Relaxed structures: Fm-3m SnF3(100) on P4mm BaTiO3(100)

2 cells of SnF3(100) on 5 of BaTiO3(100), with [010] along [02-1]; the film is strained by +4.0% and +2.4% in the plane and −0.6% along its normal. The learned potential PET-MAD placed the film on the substrate, for up to three pairs of terminations. DFT then relaxed up to 6 Å on each side of the interface, with the rest of the substrate held and the rest of the film rigid, and the same atoms of each slab alone.

The interface (25 Ba, 60 F, 75 O, 20 Sn and 25 Ti atoms), relaxed in r2SCAN+rVV10:
205
Lattice="-7.9523 4.0379 0 -3.9762 -8.0758 0 0 0 53.76" pbc="T T F"
Ba -3.967 -8.055 7.422
O -5.971 -6.108 7.376
Ba -7.943 -4.018 7.422
Ba -3.967 -4.018 7.422
O -9.947 -2.07 7.376
O -5.971 -2.07 7.376
O -1.995 -2.07 7.376
Ba -7.943 0.02 7.422
Ba -3.966 0.02 7.422
O -5.971 1.968 7.376
O -3.985 -6.096 9.287
Ti -5.949 -6.001 9.269
O -9.943 -4.107 9.279
O -5.966 -4.107 9.279
O -7.961 -2.058 9.287
O -3.985 -2.058 9.287
Ti -9.925 -1.964 9.269
Ti -5.949 -1.964 9.269
Ti -1.972 -1.964 9.269
O -9.943 -0.069 9.279
O -5.966 -0.069 9.279
O -1.99 -0.069 9.279
O -7.961 1.98 9.287
O -3.985 1.98 9.287
Ti -5.949 2.074 9.269
Ba -3.973 -8.062 11.327
O -5.966 -6.103 11.316
Ba -7.949 -4.024 11.327
Ba -3.973 -4.024 11.327
O -9.943 -2.065 11.316
O -5.966 -2.065 11.316
O -1.99 -2.065 11.316
Ba -7.949 0.014 11.327
Ba -3.973 0.014 11.327
O -5.966 1.973 11.316
O -3.976 -6.101 13.287
Ti -5.964 -5.989 13.287
O -9.94 -4.123 13.287
O -5.964 -4.123 13.287
O -7.952 -2.064 13.287
O -3.976 -2.063 13.287
Ti -9.94 -1.951 13.287
Ti -5.964 -1.951 13.287
Ti -1.988 -1.951 13.287
O -9.94 -0.085 13.287
O -5.964 -0.085 13.287
O -1.988 -0.085 13.287
O -7.952 1.974 13.287
O -3.976 1.974 13.287
Ti -5.964 2.087 13.287
Ba -3.976 -8.063 15.275
O -5.964 -6.101 15.275
Ba -7.952 -4.025 15.275
Ba -3.976 -4.025 15.275
O -9.94 -2.064 15.275
O -5.964 -2.063 15.275
O -1.988 -2.063 15.275
Ba -7.952 0.013 15.275
Ba -3.976 0.013 15.275
O -5.964 1.974 15.275
O -3.976 -6.101 17.263
Ti -5.964 -5.989 17.263
O -9.94 -4.123 17.263
O -5.964 -4.123 17.263
O -7.952 -2.064 17.263
O -3.976 -2.063 17.263
Ti -9.94 -1.951 17.263
Ti -5.964 -1.951 17.263
Ti -1.988 -1.951 17.263
O -9.94 -0.085 17.263
O -5.964 -0.085 17.263
O -1.988 -0.085 17.263
O -7.952 1.974 17.263
O -3.976 1.974 17.263
Ti -5.964 2.087 17.263
Ba -3.976 -8.063 19.251
O -5.964 -6.101 19.251
Ba -7.952 -4.025 19.251
Ba -3.976 -4.025 19.251
O -9.94 -2.064 19.251
O -5.964 -2.063 19.251
O -1.988 -2.063 19.251
Ba -7.952 0.013 19.251
Ba -3.976 0.013 19.251
O -5.964 1.974 19.251
O -3.991 -6.109 21.237
Ti -5.91 -5.974 21.247
O -9.967 -4.128 21.232
O -5.984 -4.131 21.237
O -7.994 -2.079 21.217
O -4.025 -2.076 21.244
Ti -9.893 -1.954 21.219
Ti -5.922 -1.949 21.204
Ti -1.921 -1.927 21.248
O -9.952 -0.112 21.248
O -5.985 -0.096 21.235
O -1.991 -0.085 21.228
O -7.983 1.967 21.223
Ti -5.925 2.107 21.235
O -4.019 1.983 21.255
O -5.899 -6.102 23.212
Ba -3.961 -4.057 23.241
O -6.048 -2.065 23.206
O -1.963 -2.025 23.21
Ba -7.968 -0.009 23.231
Ba -3.974 -0.004 23.202
Ba -3.959 -8.041 23.321
Ba -8.02 -4.026 23.296
O -9.881 -2.116 23.295
O -6.023 2.034 23.253
O -3.902 1.903 24.943
O -5.987 -4.069 25.042
O -3.991 -2.044 25.013
Ti -6.158 -5.94 25.143
Ti -5.886 -2.074 25.073
O -5.978 -0.072 25.094
O -9.924 -0.036 25.093
Ti -2.056 -1.864 25.175
Ti -9.955 -1.774 25.22
O -1.982 -0.08 25.196
Ti -6.114 1.794 25.181
O -7.929 1.983 25.221
O -3.843 -6.179 25.268
O -7.858 -1.946 25.48
O -9.59 -4.382 25.761
F -6.818 -5.509 27.117
F -2.358 -2.267 27.067
F -5.58 -1.969 27.153
F -10.031 -1.93 27.218
F -5.607 1.513 27.15
F -4.147 -4.395 27.395
Sn -8.694 -4.768 27.528
Sn -4.063 -6.897 27.568
Sn -7.652 -0.945 27.576
F -7.829 -3.039 28.114
F -10.439 -4.193 28.407
Sn -3.95 -2.697 28.353
F -3.658 -0.886 28.881
F -8.262 -5.356 29.339
F -2.425 -3.361 29.439
F -5.274 -3.229 29.622
F -4.144 -6.316 29.664
F -6.439 -0.507 29.66
Sn -4.265 -6.499 31.641
F -6.034 -5.558 31.648
Sn -8.24 -4.481 31.641
F -10.446 -3.386 31.644
Sn -2.276 -2.462 31.641
F -7.17 -2.217 31.648
F -4.481 -1.367 31.644
Sn -6.253 -0.442 31.641
F -1.206 -0.198 31.648
F -8.023 0.499 31.648
F -3.326 -4.736 31.656
F -5.314 1.321 31.656
F -4.261 -6.494 33.627
F -6.249 -0.437 33.627
F -8.238 -4.483 33.97
F -2.274 -2.464 33.97
Sn -4.264 -6.5 35.957
F -6.47 -5.405 35.96
Sn -8.241 -4.48 35.957
F -3.194 -4.236 35.964
F -10.011 -3.539 35.965
F -7.302 -2.717 35.972
Sn -2.277 -2.461 35.957
F -4.046 -1.52 35.965
F -1.338 -0.698 35.972
Sn -6.252 -0.443 35.957
F -8.458 0.652 35.96
F -5.182 1.821 35.964
F -8.237 -4.475 37.943
F -2.273 -2.456 37.943
F -4.262 -6.501 38.287
F -6.25 -0.445 38.287
Sn -4.265 -6.499 40.273
F -6.034 -5.558 40.281
F -3.326 -4.736 40.288
Sn -8.24 -4.481 40.274
F -10.446 -3.386 40.276
Sn -2.276 -2.462 40.274
F -7.17 -2.217 40.28
F -4.481 -1.367 40.276
Sn -6.253 -0.442 40.273
F -1.206 -0.198 40.28
F -8.023 0.499 40.281
F -5.314 1.321 40.288
F -4.268 -6.477 42.302
F -6.256 -0.42 42.302
F -8.143 -4.083 42.464
F -2.178 -2.064 42.464
F -10.042 -3.254 44.199
F -4.078 -1.235 44.199
F -3.15 -3.901 44.315
F -7.278 -2.332 44.3
F -1.314 -0.313 44.3
F -5.138 2.156 44.315
F -6.442 -5.052 44.403
F -8.43 1.005 44.403
Sn -4.189 -6.419 44.475
Sn -8.216 -4.165 44.457
Sn -2.252 -2.146 44.457
Sn -6.177 -0.362 44.475
F -8.352 -3.926 46.343
F -2.388 -1.907 46.343

The strained slab of Fm-3m SnF3(100) alone (60 F and 20 Sn atoms), relaxed in r2SCAN+rVV10:
80
Lattice="-7.9523 4.0379 0 -3.9762 -8.0758 0 0 0 34.56" pbc="T T F"
F -2.477 -1.936 6.969
F -8.518 -5.502 7.163
F -7.307 -2.981 8.282
Sn -4.361 -6.302 8.748
Sn -8.227 -4.586 8.821
F -1.342 -0.129 8.789
Sn -5.952 0.008 8.795
F -10.018 -3.775 8.927
Sn -2.226 -1.998 8.851
F -8.378 1.242 8.861
F -6.407 -5.561 8.998
F -3.994 -0.941 9.117
F -3.177 -3.671 9.194
F -5.061 1.746 9.646
F -7.928 -4.117 10.73
F -2.045 -1.745 10.81
F -4.391 -6.452 10.886
F -6.367 -0.417 10.883
Sn -4.405 -6.468 12.911
F -6.174 -5.527 12.919
F -3.466 -4.706 12.926
Sn -8.38 -4.45 12.911
F -10.586 -3.355 12.914
Sn -2.416 -2.431 12.911
F -7.31 -2.186 12.918
F -4.622 -1.336 12.914
Sn -6.393 -0.412 12.911
F -1.346 -0.167 12.918
F -8.162 0.529 12.919
F -5.454 1.351 12.926
F -4.401 -6.463 14.897
F -6.389 -0.406 14.897
F -8.378 -4.452 15.241
F -2.414 -2.433 15.241
Sn -4.404 -6.469 17.228
F -6.61 -5.374 17.23
Sn -8.381 -4.449 17.227
F -3.334 -4.205 17.234
F -10.151 -3.508 17.235
F -7.442 -2.687 17.242
Sn -2.417 -2.43 17.227
F -4.186 -1.489 17.235
F -1.478 -0.668 17.242
Sn -6.392 -0.412 17.228
F -8.598 0.683 17.23
F -5.322 1.852 17.234
F -8.377 -4.444 19.214
F -2.413 -2.425 19.214
F -4.402 -6.471 19.557
F -6.39 -0.414 19.557
Sn -4.405 -6.468 21.544
Sn -8.38 -4.45 21.544
F -10.586 -3.355 21.547
Sn -2.416 -2.431 21.544
F -4.622 -1.336 21.547
Sn -6.393 -0.412 21.544
F -6.174 -5.527 21.551
F -3.466 -4.706 21.558
F -7.31 -2.186 21.55
F -1.346 -0.167 21.55
F -8.162 0.529 21.551
F -5.454 1.351 21.558
F -4.408 -6.446 23.572
F -6.396 -0.389 23.572
F -8.283 -4.052 23.734
F -2.318 -2.033 23.734
F -10.182 -3.223 25.469
F -4.218 -1.204 25.469
F -3.29 -3.87 25.585
F -7.418 -2.301 25.57
F -1.454 -0.282 25.57
F -5.278 2.187 25.585
Sn -4.329 -6.388 25.745
F -6.582 -5.022 25.674
Sn -8.356 -4.134 25.727
Sn -2.392 -2.115 25.727
Sn -6.317 -0.332 25.745
F -8.57 1.035 25.674
F -8.492 -3.895 27.613
F -2.528 -1.877 27.613

The interface (25 Ba, 60 F, 75 O, 20 Sn and 25 Ti atoms), relaxed in r2SCAN+rVV10:
205
Lattice="-7.9523 4.0379 0 -3.9762 -8.0758 0 0 0 53.76" pbc="T T F"
O -3.88 -6.147 6.722
O -9.894 -4.188 6.744
O -5.917 -4.189 6.744
O -7.856 -2.109 6.722
O -3.88 -2.109 6.722
O -9.893 -0.151 6.744
O -5.917 -0.151 6.744
O -1.941 -0.151 6.744
O -7.856 1.929 6.722
O -3.88 1.929 6.722
Ti -6.04 -5.98 6.854
Ti -10.016 -1.942 6.854
Ti -6.04 -1.942 6.854
Ti -2.064 -1.942 6.854
Ti -6.04 2.096 6.854
O -5.942 -6.109 8.734
Ba -7.971 -4.029 8.655
Ba -3.995 -4.029 8.655
O -9.918 -2.072 8.734
O -5.942 -2.072 8.734
O -1.966 -2.072 8.734
Ba -7.971 0.009 8.655
Ba -3.995 0.009 8.655
Ba -0.019 0.009 8.655
O -5.942 1.966 8.734
O -3.928 -6.114 10.722
Ti -6.033 -5.975 10.739
O -9.921 -4.141 10.724
O -5.945 -4.141 10.724
O -7.904 -2.076 10.722
O -3.928 -2.076 10.722
Ti -10.009 -1.937 10.739
Ti -6.033 -1.937 10.739
Ti -2.057 -1.937 10.739
O -9.921 -0.103 10.724
O -5.945 -0.103 10.724
O -1.969 -0.103 10.724
O -7.904 1.962 10.722
O -3.928 1.962 10.722
Ti -6.033 2.101 10.739
Ba -3.976 -8.063 12.707
O -5.964 -6.101 12.707
Ba -7.952 -4.025 12.707
Ba -3.976 -4.025 12.707
O -9.94 -2.064 12.707
O -5.964 -2.063 12.707
O -1.988 -2.063 12.707
Ba -7.952 0.013 12.707
Ba -3.976 0.013 12.707
O -5.964 1.974 12.707
O -3.976 -6.101 14.695
Ti -5.964 -5.989 14.695
O -9.94 -4.123 14.695
O -5.964 -4.123 14.695
O -7.952 -2.064 14.695
O -3.976 -2.063 14.695
Ti -9.94 -1.951 14.695
Ti -5.964 -1.951 14.695
Ti -1.988 -1.951 14.695
O -9.94 -0.085 14.695
O -5.964 -0.085 14.695
O -1.988 -0.085 14.695
O -7.952 1.974 14.695
O -3.976 1.974 14.695
Ti -5.964 2.087 14.695
Ba -3.976 -8.063 16.684
O -5.964 -6.101 16.684
Ba -7.952 -4.025 16.684
Ba -3.976 -4.025 16.684
O -9.94 -2.064 16.684
O -5.964 -2.063 16.684
O -1.988 -2.063 16.684
Ba -7.952 0.013 16.684
Ba -3.976 0.013 16.684
O -5.964 1.974 16.684
O -3.976 -6.101 18.672
Ti -5.964 -5.989 18.672
O -9.94 -4.123 18.672
O -5.964 -4.123 18.672
O -7.952 -2.064 18.672
O -3.976 -2.063 18.672
Ti -9.94 -1.951 18.672
Ti -5.964 -1.951 18.672
Ti -1.988 -1.951 18.672
O -9.94 -0.085 18.672
O -5.964 -0.085 18.672
O -1.988 -0.085 18.672
O -7.952 1.974 18.672
O -3.976 1.974 18.672
Ti -5.964 2.087 18.672
O -5.929 -6.109 20.641
O -6.01 -2.069 20.642
O -1.985 -2.093 20.641
O -5.966 2 20.645
Ba -7.922 -4.082 20.657
Ba -4.019 -3.996 20.655
O -9.956 -2.072 20.673
Ba -7.916 0.042 20.656
Ba -3.98 0.016 20.66
Ba -0.04 -0.037 20.658
Ti -9.961 -2.014 22.473
O -5.961 -4.125 22.675
O -4.005 -2.053 22.655
Ti -5.951 -1.968 22.729
Ti -1.996 -1.965 22.719
O -5.987 -0.062 22.688
O -1.992 -0.081 22.69
O -7.949 1.98 22.698
O -3.966 1.975 22.658
O -3.917 -6.13 22.806
Ti -5.985 -6.016 22.751
O -9.963 -4.048 22.802
O -8.052 -2.086 22.779
O -9.97 -0.152 22.752
Ti -5.969 2.041 22.764
O -2.03 -2.088 24.541
O -5.992 -6.116 24.594
Ba -7.943 -4.063 24.633
O -5.974 -2.11 24.551
Ba -8.003 -0.007 24.644
O -5.889 1.948 24.587
Ba -4.01 -3.982 24.683
Ba -3.96 -0.043 24.686
Ba -0.054 -0.03 24.697
O -10.002 -1.883 25.768
F -7.849 1.902 26.62
F -6.444 -0.613 26.857
F -2.442 -0.616 27.065
F -7.434 -3.62 27.199
F -4.776 -2.859 27.348
F -2.002 -3.412 27.644
Sn -10.356 -1.741 27.706
Sn -6.427 -2.223 28.119
Sn -1.168 -1.681 28.098
Sn -5.736 1.239 28.097
F -7.917 3.903 28.221
F -8.225 -1.501 28.58
F -5.569 -0.686 29.143
F -7.598 1.321 29.095
F -6.424 -3.191 29.816
F -1.938 -1.278 29.832
F -4.975 1.696 30.115
F -2.978 -4.477 30.164
F -3.909 -6.287 32.102
F -8.017 -4.769 32.11
Sn -2.992 -4.513 32.095
F -4.761 -3.572 32.102
F -2.053 -2.75 32.11
Sn -6.967 -2.495 32.095
F -9.172 -1.4 32.098
Sn -1.002 -0.476 32.095
F -5.897 -0.23 32.102
F -3.208 0.619 32.098
Sn -4.98 1.544 32.095
F -6.749 2.485 32.102
F -2.988 -4.507 34.081
F -4.976 1.55 34.081
F -6.965 -2.496 34.424
F -1.001 -0.477 34.424
F -4.041 -6.788 36.426
Sn -2.99 -4.514 36.411
F -7.885 -4.268 36.418
F -5.196 -3.418 36.414
Sn -6.968 -2.494 36.411
F -1.921 -2.249 36.418
F -8.737 -1.553 36.419
F -6.029 -0.731 36.426
Sn -1.004 -0.475 36.411
F -2.773 0.466 36.419
Sn -4.979 1.543 36.411
F -7.184 2.638 36.414
F -6.964 -2.488 38.397
F -1 -0.469 38.397
F -2.989 -4.515 38.741
F -4.977 1.542 38.741
F -3.909 -6.287 40.734
F -8.017 -4.769 40.742
Sn -2.992 -4.513 40.727
F -4.761 -3.572 40.735
F -2.053 -2.75 40.742
Sn -6.967 -2.495 40.728
F -9.172 -1.4 40.731
Sn -1.002 -0.476 40.728
F -5.897 -0.23 40.734
F -3.208 0.619 40.731
Sn -4.98 1.544 40.727
F -6.749 2.485 40.735
F -2.995 -4.49 42.756
F -4.983 1.567 42.756
F -6.87 -2.096 42.918
F -0.905 -0.077 42.918
F -8.769 -1.267 44.653
F -2.805 0.752 44.653
F -4.017 -6.402 44.754
F -7.841 -3.933 44.769
F -1.877 -1.914 44.769
F -6.005 -0.345 44.754
Sn -2.916 -4.433 44.929
F -5.168 -3.066 44.857
Sn -6.943 -2.179 44.911
Sn -0.978 -0.16 44.911
Sn -4.904 1.624 44.929
F -7.157 2.991 44.857
F -7.079 -1.94 46.797
F -1.115 0.079 46.797
